Relaxed point defects in AgAl3As2Te2 (P-4m2)

Each is one defect in a periodic cell, named by the atoms that it adds and removes. Nearby atoms may have rearranged, and its site needn't be the most stable one. Unless it was free, the lattice is the bulk crystal's, which may come from another functional.

One interstitial As atom (Ag8Al24As17Te16, charge -1), loosely relaxed in r2SCAN+rVV10:
65
Lattice="8.2464 8.2464 0 -8.2464 8.2464 0 0 0 12.3685" pbc="T T T"
Ag 4.025 8.282 0.045
Ag 0.028 4.135 0.103
Ag -4.297 8.328 0.067
Te -2.263 4.23 1.595
Te 2.22 4.159 1.754
Te 6.139 8.2 1.794
Te -2.142 8.265 1.836
Te 1.969 8.274 1.816
Te -2.045 12.344 1.828
Te -6.318 8.291 1.906
Te 1.985 12.367 1.875
Al 5.848 10.356 3.219
Al -2.025 6.153 3.393
Al 2.064 6.188 3.394
Al -2.073 14.403 3.426
Al 2.006 2.112 3.525
Al -6.165 6.202 3.452
Al -2.009 10.31 3.456
Al 2.002 10.297 3.454
As -0.345 3.01 3.91
As -4.089 6.168 4.79
As 4.124 6.174 4.79
As 0.02 6.273 4.807
As -4.053 10.311 4.781
As 4.027 10.284 4.83
As -0.005 14.316 4.789
As 0.006 10.32 4.853
As 0.844 1.737 5.706
Al 0.005 4.135 6.112
Al -4.115 4.12 6.182
Al -4.101 8.235 6.175
Al 4.122 8.207 6.183
Al 0.026 8.277 6.188
Al 0.011 12.338 6.232
Al -4.101 12.357 6.181
Al 0.007 16.157 6.369
As -2.04 4.093 7.527
As 2.087 4.222 7.554
As -2.035 8.216 7.562
As 2.08 8.247 7.572
As 6.149 8.174 7.605
As -2.055 12.35 7.596
As 2.089 12.351 7.595
As -6.087 8.077 7.672
Al 2.026 2.054 8.782
Al -2.021 2.042 8.906
Al -2.002 6.144 8.925
Al -2.064 10.267 8.938
Al 2.082 10.285 8.934
Al 2.147 6.216 8.97
Al -2.055 14.388 8.994
Al -6.057 6.087 9.062
Te 0.036 2.11 10.497
Te 0.056 6.15 10.54
Te -4.171 10.267 10.466
Te 0.01 10.275 10.534
Te 4.149 10.279 10.511
Te -4.002 6.206 10.626
Te 4.168 6.21 10.618
Te 0.045 14.438 10.565
Ag 8.175 8.311 12.321
Ag -4.041 12.29 12.276
Ag -0.05 12.349 12.329
Ag 3.822 12.343 12.257
Ag -0.147 8.201 12.354

One interstitial As atom (Ag8Al24As17Te16, charge -3), loosely relaxed in r2SCAN+rVV10:
65
Lattice="8.2464 8.2464 0 -8.2464 8.2464 0 0 0 12.3685" pbc="T T T"
Ag 3.495 4.053 0.012
Ag 4.107 12.312 0.016
Ag -7.801 8.237 0.059
Ag -0.038 8.248 0.088
Ag 4.023 8.237 0.071
Ag -4.689 8.014 0.186
As -6.059 10.097 0.9
Te 1.798 12.343 1.411
Te -1.995 4.116 1.736
Te -2.234 8.227 1.734
Te 6.285 8.257 1.689
Te -2.359 12.384 1.767
Te 2.04 8.628 1.918
Te 1.855 4.577 2.222
Te -6.403 7.649 2.467
Al -6.17 10.242 3.274
Al -2.006 14.461 3.347
Al -1.994 2.046 3.365
Al -1.967 6.195 3.375
Al -2.101 10.304 3.36
Al 2.155 6.658 3.546
Al 2.103 10.841 3.568
Al 2.182 13.492 3.81
As -4.143 10.333 4.747
As 0.056 2.091 4.753
As -3.97 6.178 4.806
As 0.048 6.303 4.824
As 4.224 6.283 4.81
As -0.051 10.323 4.754
As 4.226 10.284 4.777
As -0.003 14.379 4.789
Al -4.102 4.117 6.098
Al 0.041 4.176 6.12
Al 4.141 4.167 6.105
Al -8.203 8.239 6.09
Al -4.074 8.257 6.099
Al 0.015 12.355 6.147
Al -0.011 8.321 6.187
Al 4.233 8.288 6.189
As -2.035 4.182 7.507
As 2.096 4.167 7.516
As -6.143 8.23 7.484
As -2.056 8.276 7.547
As 2.107 8.285 7.527
As 6.259 8.262 7.545
As -2.054 12.43 7.524
As 2.094 12.363 7.529
Al -2.009 2.116 8.818
Al -6.125 10.309 8.848
Al -2.058 10.356 8.842
Al -6.161 6.173 8.891
Al -2.026 6.216 8.928
Al 2.082 6.225 8.921
Al 6.199 6.222 8.936
Al 2.12 10.333 8.927
Te 0.009 2.01 10.407
Te -4.058 10.241 10.447
Te -4.11 6.183 10.533
Te 0.002 10.25 10.461
Te 4.208 10.274 10.489
Te 0.025 14.458 10.527
Te 4.122 6.146 10.575
Te 0.034 6.156 10.571
Ag -0.462 12.317 12.203
Ag 0.353 3.963 12.346

One interstitial As atom (Ag8Al24As17Te16, charge +2, atomic moments summing to 0.6 μB), relaxed in r2SCAN+rVV10:
65
Lattice="8.2464 8.2464 0 -8.2464 8.2464 0 0 0 12.3685" pbc="T T T"
Ag -0.14 8.25 0.011
Ag 4.044 8.205 0.002
Ag -0.151 12.368 0.01
Ag 4.032 12.396 0.002
As 1.776 2.055 0.138
Te -2.108 4.109 1.804
Te -2.194 8.251 1.775
Te 1.999 8.276 1.805
Te 6.144 8.263 1.805
Te 1.992 12.343 1.806
Te -2.203 12.367 1.774
Te 1.967 4.234 2
Te -6.286 8.142 2.003
Al -2.05 2.064 3.428
Al -2.008 6.19 3.378
Al -2.031 10.31 3.391
Al 2.088 10.309 3.432
Al -2.009 14.426 3.377
Al -6.177 10.312 3.541
Al 2.149 6.38 3.551
Al 2.148 14.238 3.552
As -0.015 2.065 4.841
As -4.022 6.159 4.823
As 0.031 6.195 4.794
As 4.225 6.214 4.824
As -4.07 10.309 4.809
As 0.019 10.308 4.789
As 4.149 10.309 4.81
As 0.029 14.423 4.795
Al -4.08 4.109 6.2
Al 0.031 4.14 6.188
Al -8.216 8.234 6.186
Al -4.069 8.239 6.168
Al 0.041 8.25 6.172
Al 4.167 8.264 6.2
Al -4.068 12.38 6.168
Al 0.042 12.366 6.171
As 2.111 4.157 7.529
As -6.137 8.214 7.529
As -2.011 8.224 7.541
As -2.009 12.397 7.541
As -2.023 4.148 7.587
As 2.099 8.248 7.56
As 6.224 8.227 7.586
As 2.099 12.368 7.561
Al -6.041 10.308 8.811
Al -1.866 10.312 8.83
Al -6.14 6.175 8.941
Al 2.108 6.195 8.942
Al 2.11 10.308 8.932
Al 6.058 10.311 8.858
Al -2.047 6.208 8.975
Al -2.048 14.414 8.973
Te 0.06 2.071 10.4
Te -3.942 10.298 10.401
Te 0.036 6.201 10.545
Te 0.033 14.417 10.544
Te 4.137 6.127 10.592
Te -4.111 6.228 10.591
Te 0.078 10.311 10.552
Te 4.146 10.302 10.581
Ag -0.09 4.146 12.338
Ag 8.149 8.237 12.321
Ag 3.82 3.964 12.35
Ag -4.418 8.384 12.365

One interstitial Al atom (Ag8Al25As16Te16, charge +3), relaxed in r2SCAN+rVV10:
65
Lattice="8.2464 8.2464 0 -8.2464 8.2464 0 0 0 12.3685" pbc="T T T"
Ag -0.065 3.927 0.001
Ag -0.056 8.221 0.046
Ag -0.084 12.285 0.022
Al -0.003 2.007 1.792
Te 2.138 4.036 1.823
Te -2.188 4.057 1.819
Te -2.115 8.237 1.825
Te 2.057 8.236 1.829
Te -6.108 8.331 1.819
Te 6.057 8.32 1.824
Te -2.123 12.374 1.823
Te 2.025 12.372 1.828
Al -2.041 6.2 3.445
Al 2.057 6.2 3.45
Al -2.023 10.307 3.438
Al 2.044 10.304 3.446
Al -2.042 14.407 3.448
Al 2.05 14.405 3.452
Al -5.976 10.311 3.579
Al 5.993 10.321 3.576
As 0.01 2.054 4.723
As -4.118 6.176 4.792
As 0.007 6.178 4.791
As 4.131 6.174 4.797
As 0.007 10.298 4.819
As 0.004 14.426 4.796
As -3.993 10.295 4.933
As 4.011 10.299 4.943
Al 0.01 4.139 6.166
Al -4.144 4.161 6.247
Al -4.074 8.19 6.242
Al 0.014 8.233 6.194
Al -4.074 12.4 6.24
Al 0.012 12.362 6.19
Al 0.009 16.466 6.168
Al 4.099 8.188 6.25
As 2.063 4.119 7.546
As -6.183 8.233 7.546
As -2.037 4.12 7.554
As -2.014 8.201 7.6
As 2.038 8.207 7.608
As 6.206 8.231 7.554
As -2.016 12.383 7.596
As 2.039 12.385 7.598
Al -6.095 10.299 8.883
Al -1.992 10.292 8.928
Al 2.058 10.299 8.941
Al 6.167 10.299 8.897
Al 2.046 6.145 8.981
Al -6.197 6.198 8.969
Al -2.006 6.15 8.984
Al -2.009 14.436 8.968
Te 0.047 2.009 10.461
Te -4.107 6.174 10.531
Te 4.146 6.168 10.53
Te -4.071 10.294 10.497
Te 4.143 10.312 10.515
Te 0.027 10.252 10.568
Te 0.018 14.403 10.631
Te 0.019 6.107 10.663
Ag -4.103 8.246 12.296
Ag 3.956 8.244 12.271
Ag -4.113 12.338 12.289
Ag 3.946 12.363 12.301
Ag 8.162 8.286 12.35

Te in place of one Ag atom (Ag7Al24As16Te17, charge +1), loosely relaxed in r2SCAN+rVV10:
64
Lattice="8.2464 8.2464 0 -8.2464 8.2464 0 0 0 12.3685" pbc="T T T"
Ag -4.003 8.249 0.006
Ag -0.208 4.235 0.139
Ag -0.208 12.27 0.143
Ag 4.391 8.251 0.198
Te 1.949 4.116 1.843
Te -1.952 8.248 1.836
Te 2.162 8.251 1.793
Te 1.951 12.384 1.843
Te -2.249 4.098 1.887
Te 6.504 8.248 1.899
Te -2.251 12.398 1.89
Te -5.997 8.25 1.962
Al -2.068 6.187 3.44
Al 2.05 6.205 3.421
Al -2.068 10.309 3.442
Al 2.052 10.296 3.422
Al 2.037 2.092 3.497
Al 6.173 6.234 3.473
Al 6.176 10.264 3.472
Al 2.036 14.407 3.497
As -4.126 6.196 4.826
As -0.007 6.193 4.809
As 4.099 6.205 4.804
As -4.127 10.305 4.827
As -0.005 10.307 4.809
As 4.102 10.293 4.805
As -0.016 2.084 4.859
As -0.016 14.414 4.858
Al -4.102 4.115 6.147
Al -4.103 12.386 6.148
Al 0.021 4.148 6.201
Al -4.14 8.25 6.202
Al -0.02 8.25 6.186
Al 4.077 8.249 6.183
Al 8.241 8.249 6.191
Al 0.023 12.352 6.201
As -2.066 4.145 7.548
As 2.106 4.171 7.538
As 6.16 8.249 7.549
As 2.109 12.331 7.539
As -2.065 12.354 7.548
As -2.079 8.249 7.574
As -6.207 8.25 7.584
As 2.031 8.251 7.578
Al -6.106 6.149 8.874
Al -2.082 6.189 8.938
Al 6.038 6.18 8.871
Al -2.082 10.309 8.936
Al 6.04 10.317 8.871
Al -6.104 10.353 8.871
Al 2.072 6.202 8.95
Al 2.072 10.3 8.95
Te -0.034 2.364 10.377
Te -0.036 14.14 10.381
Te -0.01 6.174 10.541
Te -0.011 10.335 10.539
Te -4.119 6.171 10.562
Te 4.104 6.252 10.597
Te 4.105 10.247 10.596
Te -4.119 10.327 10.56
Te -7.568 8.254 11.651
Ag 3.947 4.155 12.349
Ag 0.073 8.256 12.345
Ag 3.949 12.341 12.348

As in place of one Ag atom (Ag7Al24As17Te16, charge +2), loosely relaxed in r2SCAN+rVV10:
64
Lattice="8.2464 8.2464 0 -8.2464 8.2464 0 0 0 12.3685" pbc="T T T"
Ag -4.164 8.253 0.013
Ag -0.105 4.21 0.077
As -8.055 8.25 0.059
Ag -0.105 12.291 0.08
Te 6.212 8.251 1.659
Te -2.163 4.148 1.822
Te 2.007 4.122 1.838
Te -2.026 8.25 1.789
Te 2.099 8.248 1.806
Te -2.165 12.353 1.822
Te 2.008 12.377 1.84
Te -6.075 8.251 1.967
Al -2.016 2.113 3.412
Al -2.036 6.209 3.424
Al 2.081 6.197 3.424
Al -2.036 10.291 3.425
Al 2.081 10.3 3.423
Al -2.015 14.388 3.412
Al 2.089 2.143 3.515
Al 2.087 14.357 3.515
As 0.004 2.061 4.813
As -4.085 6.194 4.828
As 0.02 6.197 4.795
As 4.157 6.209 4.776
As -4.084 10.302 4.83
As 0.02 10.303 4.795
As 4.156 10.293 4.776
As 0.004 14.438 4.815
Al 0 0.004 6.188
Al -4.085 4.119 6.176
Al 0.006 4.141 6.174
Al -4.116 8.248 6.214
Al 0.006 8.25 6.18
Al 4.132 8.251 6.175
Al -4.088 12.381 6.173
Al 0.004 12.358 6.176
As 2.069 4.123 7.543
As 2.069 8.25 7.548
As 2.069 12.378 7.543
As -2.041 4.129 7.569
As 6.191 8.249 7.56
As -6.201 8.25 7.574
As -2.051 8.25 7.568
As -2.045 12.37 7.567
Al -6.152 6.191 8.929
Al -2.061 6.195 8.938
Al 2.062 6.189 8.91
Al 6.138 6.194 8.909
Al -6.153 10.309 8.929
Al -2.06 10.305 8.938
Al 2.063 10.312 8.91
Al 6.136 10.303 8.909
Te 0.011 6.168 10.527
Te 4.111 6.156 10.528
Te 0.012 10.335 10.528
Te 4.11 10.345 10.53
Te -0.04 2.141 10.58
Te -4.121 6.201 10.553
Te -4.121 10.301 10.55
Te -0.037 14.358 10.581
Ag 4.031 8.249 12.269
Ag 0.013 8.252 12.322
Ag 3.997 4.112 12.354
Ag 3.997 12.391 12.355

As in place of one Ag atom (Ag7Al24As17Te16, charge +1, atomic moments summing to 0.5 μB), loosely relaxed in r2SCAN+rVV10:
64
Lattice="8.2464 8.2464 0 -8.2464 8.2464 0 0 0 12.3685" pbc="T T T"
As -8.011 8.251 0.47
Te -2.138 4.139 1.791
Te 1.96 4.116 1.807
Te -2.016 8.249 1.784
Te 2.15 8.25 1.791
Te 6.189 8.25 1.807
Te -2.137 12.363 1.79
Te 1.96 12.382 1.807
Te -5.97 8.249 2.081
Al -2.039 2.142 3.442
Al -2.034 6.191 3.407
Al 2.076 6.186 3.401
Al -2.034 10.309 3.405
Al 2.075 10.314 3.402
Al -2.039 14.359 3.443
Al 2.093 2.188 3.54
Al 2.093 14.311 3.541
As -0.002 2.077 4.824
As -4.071 6.176 4.831
As 0.019 6.201 4.782
As 4.13 6.186 4.783
As -4.07 10.325 4.83
As 0.018 10.299 4.782
As 4.13 10.314 4.783
As -0.002 14.423 4.824
Al -0.005 0.004 6.186
Al -4.094 4.119 6.193
Al 0.006 4.155 6.183
Al 0.002 8.25 6.177
Al 4.107 8.25 6.155
Al -4.111 8.251 6.197
Al 0.006 12.344 6.183
Al -4.094 12.381 6.194
As 2.069 4.131 7.548
As -6.187 8.25 7.542
As 6.16 8.25 7.516
As 2.069 12.369 7.547
As -2.048 4.142 7.562
As 2.058 8.25 7.552
As -2.053 8.25 7.568
As -2.048 12.358 7.562
Al 2.05 2.064 8.916
Al -2.059 6.195 8.95
Al 2.057 6.189 8.926
Al 6.175 6.192 8.881
Al -2.059 10.305 8.95
Al 2.057 10.311 8.925
Al 6.174 10.308 8.881
Al 2.05 14.436 8.916
Te -0.041 1.995 10.498
Te -4.142 6.196 10.535
Te 0.01 6.165 10.547
Te 4.132 6.155 10.509
Te -4.142 10.307 10.535
Te 0.01 10.338 10.546
Te 4.131 10.344 10.508
Te -0.04 14.504 10.499
Ag -0.131 4.052 12.31
Ag 0.046 8.252 12.339
Ag 4.121 8.25 12.26
Ag -0.131 12.448 12.31
Ag 3.986 4.117 12.357
Ag -4.161 8.251 12.366
Ag 3.985 12.384 12.356

Ag in place of one Te atom (Ag9Al24As16Te15, charge +1), loosely relaxed in r2SCAN+rVV10:
64
Lattice="8.2464 8.2464 0 -8.2464 8.2464 0 0 0 12.3685" pbc="T T T"
Ag -0.048 4.238 0.176
Ag -0.035 15.992 0.394
Te -2.184 4.098 1.822
Te 2.1 4.107 1.805
Te -6.091 8.236 1.83
Te -2.049 8.241 1.795
Te 1.979 8.244 1.805
Te 6.004 8.251 1.826
Te -2.068 12.371 1.809
Te 1.994 12.363 1.813
Al -6.149 6.155 3.438
Al -2.059 6.185 3.41
Al 2.078 6.19 3.412
Al 6.166 6.173 3.433
Al -6.17 10.308 3.433
Al -2.029 10.3 3.404
Al 2.054 10.297 3.414
Al 6.186 10.304 3.439
As 0.01 2.059 4.778
As -4.096 6.18 4.825
As 0.009 6.21 4.772
As 4.117 6.174 4.827
As -4.093 10.302 4.788
As 0.009 10.302 4.81
As 4.111 10.3 4.802
As 0.008 14.406 4.772
Al 0.013 4.153 6.119
Al 0.019 16.462 6.124
Al -4.09 8.258 6.184
Al 0.013 8.251 6.198
Al 4.111 8.253 6.19
Al -4.107 12.345 6.186
Al 4.131 12.348 6.187
Al 0.012 12.359 6.184
As -2.015 4.128 7.522
As 2.045 4.127 7.525
As -6.181 8.267 7.512
As 6.216 8.262 7.506
As -2.04 8.25 7.595
As 2.066 8.251 7.602
As -2.047 12.364 7.58
As 2.074 12.368 7.584
Al -1.804 2.093 8.886
Al 1.858 2.096 8.895
Al -6.088 6.221 8.874
Al -2.049 6.161 8.921
Al 2.104 6.161 8.922
Al 6.151 6.219 8.873
Al -2.078 10.311 8.979
Al 2.138 10.314 8.983
Ag 0.026 1.107 10.385
Te 0.026 5.96 10.514
Te -4.096 6.184 10.545
Te 4.153 6.195 10.542
Te -4.264 10.327 10.48
Te 4.326 10.328 10.484
Te 0.03 14.626 10.464
Te 0.029 10.348 10.598
Ag -0.07 8.112 12.218
Ag -4.075 8.312 12.313
Ag 3.918 8.335 12.284
Ag -4.097 12.336 12.325
Ag 3.971 12.314 12.316
Ag -0.065 12.555 12.294

Ag in place of one Te atom (Ag9Al24As16Te15, charge -1), loosely relaxed in r2SCAN+rVV10:
64
Lattice="8.2464 8.2464 0 -8.2464 8.2464 0 0 0 12.3685" pbc="T T T"
Ag -3.939 4.062 0.026
Ag 4.032 4.044 0.057
Ag -0.426 0.776 0.38
Te -1.812 4.02 1.752
Te 1.966 4.159 1.815
Te -2.149 8.212 1.773
Te -6.337 8.308 1.79
Te 1.897 8.254 1.844
Te -2.021 12.368 1.785
Te 2.161 12.393 1.782
Te 5.85 8.187 1.965
Al -1.971 6.117 3.35
Al 2.118 2.118 3.429
Al -6.141 6.209 3.4
Al 2.14 6.181 3.449
Al -2 10.289 3.378
Al 2.107 10.331 3.418
Al -2.043 2.045 3.468
Al -2.029 14.373 3.478
As -4.026 6.136 4.731
As 0.043 2.052 4.819
As 0.045 6.195 4.796
As -4.041 10.311 4.785
As 0.041 10.318 4.796
As 4.141 10.326 4.849
As 0.047 14.429 4.8
As 4.183 6.194 4.872
Al -3.987 8.199 6.098
Al -4.087 4.13 6.221
Al 0.028 4.132 6.181
Al -8.178 8.241 6.209
Al 0.053 8.249 6.183
Al -4.066 12.365 6.208
Al 0.026 12.377 6.187
Al 4.191 8.273 6.265
As -6.022 8.187 7.417
As 2.107 4.111 7.514
As -2.012 4.126 7.606
As 2.077 8.225 7.611
As -1.989 8.269 7.585
As -2.008 12.4 7.61
As 2.069 12.373 7.578
As 6.278 8.341 7.658
Al 1.945 2 8.808
Al -6.108 6.221 8.902
Al 2.097 6.114 8.953
Al -1.992 6.197 8.951
Al -2.09 10.33 8.986
Al 2.009 10.312 8.955
Al -1.996 14.494 8.97
Al -1.874 2.18 9.186
Ag 0.131 1.057 10.156
Te -4.213 10.317 10.475
Te 4.074 10.306 10.507
Te 0.036 5.852 10.615
Te 4.173 6.141 10.566
Te -4.066 6.176 10.553
Te -0.021 10.338 10.618
Te 0.104 14.741 10.597
Ag -0.95 3.238 11.459
Ag -0.153 8.077 12.222
Ag -4.294 8.288 12.34
Ag 3.858 8.252 12.305
Ag 0.044 12.538 12.314

Ag in place of one Te atom (Ag9Al24As16Te15, charge -3), loosely relaxed in r2SCAN+rVV10:
64
Lattice="8.2464 8.2464 0 -8.2464 8.2464 0 0 0 12.3685" pbc="T T T"
Ag 0.059 2.027 0.795
Te -1.894 4.115 1.703
Te 6.345 8.204 1.713
Te 1.999 4.1 1.844
Te -6.246 8.228 1.839
Te -2.099 8.21 1.828
Te 2.086 8.202 1.789
Te -2.094 12.367 1.824
Te 2.092 12.376 1.79
Al -2.025 2.04 3.32
Al -2.078 6.102 3.42
Al 2.073 6.151 3.45
Al 6.167 6.219 3.426
Al -2.057 10.29 3.414
Al 2.082 10.288 3.378
Al -6.175 6.18 3.452
Al -6.136 10.286 3.461
As 4.147 10.29 4.736
As -0.002 2.045 4.8
As -4.121 6.175 4.822
As -0.004 6.173 4.806
As 4.123 6.154 4.825
As -4.086 10.289 4.839
As 0.018 10.288 4.772
As -0.005 14.404 4.808
Al -0.001 4.109 6.203
Al 4.092 4.1 6.237
Al -4.153 8.23 6.232
Al -0.005 8.234 6.178
Al 4.136 8.238 6.16
Al -0.005 12.343 6.177
Al 4.137 12.34 6.162
Al 0.002 16.472 6.202
As -2.086 4.077 7.544
As 2.057 8.249 7.549
As 6.16 8.255 7.54
As 2.057 12.331 7.548
As 2.04 4.038 7.601
As -6.202 8.297 7.598
As -2.052 8.252 7.577
As -2.052 12.328 7.578
Al -2.076 6.144 8.879
Al 2.072 6.141 8.868
Al -6.173 6.195 8.866
Al 6.168 6.19 8.879
Al -2.07 10.29 9.017
Al 2.099 10.29 8.98
Al -1.684 2.042 9.089
Al 1.641 2.047 9.248
Te 4.215 10.288 10.45
Te -0.003 5.996 10.531
Te -4.128 6.158 10.52
Te 4.116 6.174 10.521
Te -4.155 10.293 10.508
Te -0.002 14.589 10.53
Te 0.032 10.289 10.599
Ag -0.057 0.764 10.756
Ag -0.088 3.334 10.792
Ag -0.065 8.113 12.339
Ag -0.055 12.467 12.335
Ag 4.026 4.068 12.365
Ag -4.216 8.266 12.361
Ag 4.182 8.303 12.361
Ag 4.185 12.276 12.358

Ag in place of one Te atom (Ag9Al24As16Te15, charge -2, atomic moments summing to 0.4 μB), relaxed in r2SCAN+rVV10:
64
Lattice="8.2464 8.2464 0 -8.2464 8.2464 0 0 0 12.3685" pbc="T T T"
Ag 3.971 4.072 0.016
Ag -4.274 8.27 0.016
Ag 4.139 8.253 0.014
Ag 4.143 12.324 0.012
Ag -0.159 2.037 0.691
Te -1.951 4.111 1.741
Te 6.291 8.215 1.742
Te 1.923 4.093 1.816
Te -6.324 8.236 1.815
Te -2.121 8.207 1.814
Te 2.063 8.207 1.815
Te -2.121 12.369 1.813
Te 2.067 12.372 1.814
Al -2.052 6.119 3.422
Al 2.081 6.141 3.444
Al -6.164 6.19 3.444
Al 6.193 6.208 3.424
Al -6.147 10.287 3.438
Al -2.044 10.289 3.399
Al 2.091 10.289 3.404
Al 6.201 10.287 3.361
As 0.004 2.043 4.803
As -4.095 6.16 4.816
As 0.008 6.167 4.813
As 4.149 6.169 4.817
As -4.082 10.289 4.806
As 0.021 10.289 4.777
As 4.149 10.288 4.778
As 0.008 14.409 4.813
Al 0.015 4.1 6.206
Al -8.228 8.23 6.204
Al -4.11 8.226 6.193
Al 0.013 8.233 6.179
Al 4.158 8.244 6.193
Al 0.012 12.345 6.178
Al 4.158 12.332 6.191
Al -4.112 12.35 6.197
As -2.047 4.058 7.597
As 2.089 4.062 7.559
As -2.037 8.239 7.576
As 2.071 8.242 7.56
As -6.153 8.267 7.556
As 6.201 8.273 7.595
As -2.037 12.337 7.577
As 2.071 12.334 7.558
Al -2.04 6.149 8.911
Al 2.102 6.141 8.88
Al -6.143 6.189 8.88
Al -2.039 14.429 8.91
Al -2.083 10.288 8.99
Al 2.061 10.289 8.971
Al 1.781 2.041 9.114
Al -1.83 2.043 9.186
Te -4.1 6.173 10.533
Te 4.147 6.162 10.531
Te -4.161 10.292 10.514
Te 4.119 10.288 10.526
Ag 0 0.766 10.616
Ag -0.027 3.331 10.643
Te 0.042 6.013 10.552
Te 0.001 10.292 10.598
Te 0.042 14.573 10.55
Ag -0.067 8.137 12.356
Ag -0.065 12.45 12.357

Ag in place of one As atom (Ag9Al24As15Te16, charge +2), loosely relaxed in r2SCAN+rVV10:
64
Lattice="8.2464 8.2464 0 -8.2464 8.2464 0 0 0 12.3685" pbc="T T T"
Ag -0.071 8.238 0.002
Ag 8.206 8.253 0.001
Te -2.066 4.132 1.825
Te -2.11 8.235 1.81
Te 2.045 8.24 1.805
Te 6.178 8.232 1.825
Te -2.112 12.373 1.804
Te 2.045 12.383 1.804
Te 2.02 4.123 1.865
Te -6.221 8.256 1.862
Al -5.885 10.312 3.346
Al 5.898 10.305 3.322
Al -6.153 6.164 3.445
Al -2.067 6.204 3.443
Al 2.095 6.214 3.447
Al -2.035 10.307 3.399
Al 2.028 10.311 3.398
Al -2.067 14.404 3.439
Ag -0.009 2.062 4.594
As -4.11 6.18 4.822
As 0.011 6.201 4.783
As 4.138 6.191 4.821
As -0.004 10.309 4.79
As 0.01 14.415 4.782
As -4.028 10.309 4.882
As 4.036 10.305 4.856
Al -4.129 4.135 6.205
Al 0.014 4.204 6.214
Al -4.09 8.221 6.209
Al 4.116 8.233 6.209
Al 0.012 8.261 6.197
Al -4.089 12.397 6.21
Al 0.01 12.357 6.198
Al 0.009 16.413 6.215
As -2.048 4.094 7.551
As 2.078 4.108 7.554
As -2.036 8.247 7.578
As -6.171 8.262 7.551
As 2.062 8.253 7.581
As 6.196 8.274 7.556
As -2.037 12.37 7.582
As 2.062 12.362 7.576
Al -2.009 6.175 8.927
Al 2.067 6.197 8.943
Al -6.181 10.307 8.947
Al -2.016 14.439 8.935
Al 2.065 14.419 8.938
Al -2.047 2.062 8.964
Al -2.04 10.307 8.962
Al 2.07 10.309 8.968
Te 0.018 2.057 10.548
Te -4.084 6.201 10.502
Te 4.157 6.172 10.518
Te -4.123 10.309 10.54
Te 0.026 6.174 10.555
Te 0.013 10.304 10.566
Te 4.142 10.314 10.567
Te 0.026 14.44 10.555
Ag -4.178 4.18 12.35
Ag -4.18 8.253 12.35
Ag -0.041 4.11 12.365
Ag 4.056 4.111 12.355
Ag 4.071 8.21 12.351
Ag -0.068 12.374 12.367

Ag in place of one As atom (Ag9Al24As15Te16, charge -2), relaxed in r2SCAN+rVV10:
64
Lattice="8.2464 8.2464 0 -8.2464 8.2464 0 0 0 12.3685" pbc="T T T"
Ag -4.06 4.088 0.016
Ag -0.067 8.229 0.002
Ag 4.187 8.28 0.015
Ag -0.061 12.387 0
Ag -0.092 4.076 0.079
Ag 8.152 8.299 0.079
Te -2.131 8.272 1.781
Te 2.074 8.262 1.775
Te -2.13 12.347 1.776
Te 2.074 12.351 1.777
Te 2.056 4.07 1.86
Te -6.187 8.299 1.855
Te -2.086 4.025 1.967
Te 6.161 8.339 1.967
Al -6.163 6.188 3.375
Al -2.06 6.206 3.389
Al 2.083 6.182 3.377
Al -1.973 10.311 3.419
Al 2.053 10.306 3.414
Al -2.059 14.407 3.391
Al -6.066 10.305 3.655
Al 6.181 10.306 3.856
As 0.012 6.364 4.725
As 0.013 14.253 4.725
As -4.119 6.191 4.79
As 4.128 6.181 4.791
As -3.932 10.307 4.845
As 0.043 10.309 4.808
Ag 0.112 2.063 4.875
As 3.981 10.308 4.895
Al -0.037 4.234 5.91
Al -0.036 16.384 5.907
Al -4.131 4.15 6.215
Al -4.114 8.245 6.196
Al 4.115 8.222 6.217
Al 0.015 8.288 6.199
Al 0.014 12.329 6.199
Al -4.114 12.372 6.194
As -2.019 4.175 7.505
As 2.008 4.153 7.487
As -6.241 8.218 7.487
As 6.229 8.194 7.504
As -2.045 8.23 7.586
As 2.057 8.224 7.607
As -2.046 12.388 7.585
As 2.056 12.393 7.606
Al -1.997 2.061 8.813
Al 2.016 2.062 8.818
Al -2.053 10.309 8.927
Al 2.062 6.142 8.958
Al -6.187 6.229 8.957
Al -2.056 6.16 8.956
Al 6.191 6.211 8.957
Al 2.093 10.309 8.951
Te 0.01 2.063 10.502
Te -4.166 10.309 10.453
Te 0.014 10.307 10.547
Te 4.209 10.308 10.482
Te 0.004 6.14 10.583
Te -4.113 6.175 10.57
Te 4.134 6.191 10.572
Te 0.003 14.481 10.585
Ag 3.982 4.086 12.324
Ag -4.259 8.281 12.32
